Crystal record: CaRhNiPb2 (I-4m2)

CaRhNiPb2 was derived from CaRhNiSi2 (I-4m2; itself a constructed crystal) by replacing Si by Pb.

Method
The DFT code relaxed the cell in r2SCAN, with the DFT code's soft PAW datasets, plane waves to 500 eV, Gaussian smearing of 0.1 eV. A copy was also relaxed with the hybrid HSE06, PBEsol and the machine-learned potential SevenNet-l3i5.

Computing times, on virtual CPUs of a shared Intel Xeon server
Method | k-points | One run
r2SCAN | 9×9×9 | 3.9 min on 1 CPU
PBEsol | 9×9×9 | 2.3 min on 1 CPU
r2SCAN (second run) | 9×9×9 | 2.4 min on 1 CPU
HSE06 | 7×7×7 | 2.9 min on 4 CPUs
SevenNet-l3i5 | n/a | under 1 s on 1 CPU
One run is the wall time to compute the 5-atom cell from scratch, at fixed geometry with those k-points, plus any analysis of its bands, orbitals and charges, which differs between methods.

A machine-learned potential finds that this structure, once disturbed, distorts and gains at least 19 meV per atom. The properties listed below are for a state with no moment on Ni. HSE06 tends to make a metal's bands too wide and its moments too large, so a GGA is often nearer to measurement. The density of states is a broadened average over interpolated bands, and can be 20% or more from the value at the Fermi level itself.

Properties
Formation energy (eV/atom): r2SCAN gives −0.184, HSE06 gives −0.213, PBEsol gives −0.116, SevenNet-l3i5 gives −0.129
Volume per atom (Å³): r2SCAN gives 22.41, HSE06 gives 22.30, PBEsol gives 21.80, SevenNet-l3i5 gives 22.96
Bulk modulus (GPa): HSE06 gives 67
Density of states at E_F (states/eV per atom): r2SCAN gives 0.66, HSE06 gives 0.47, PBEsol gives 0.61
Highest phonon at Γ (cm⁻¹): r2SCAN gives 192, HSE06 gives 194, PBEsol gives 194, SevenNet-l3i5 gives 179

It has no band gap in r2SCAN. It has none in HSE06 either. The hybrid HISS in a DFT program has no result, as it relaxes the crystal to another structure.

Stability
At 0 K, r2SCAN finds no imaginary vibration at the zone centre, though PBEsol finds almost no stiffness against one strain.

Structure
The crystal is tetragonal (I-4m2). Its primitive cell in extended XYZ format, in Å:
5
Lattice="-3.0209 0 -3.0209 3.0209 0 -3.0209 -3.0209 -6.1398 0" pbc="T T T"
Pb 0 -1.544 -3.021
Pb -3.021 -4.595 -3.021
Ca 0 0 0
Ni -1.51 -3.07 -1.51
Rh -1.51 -3.07 -4.531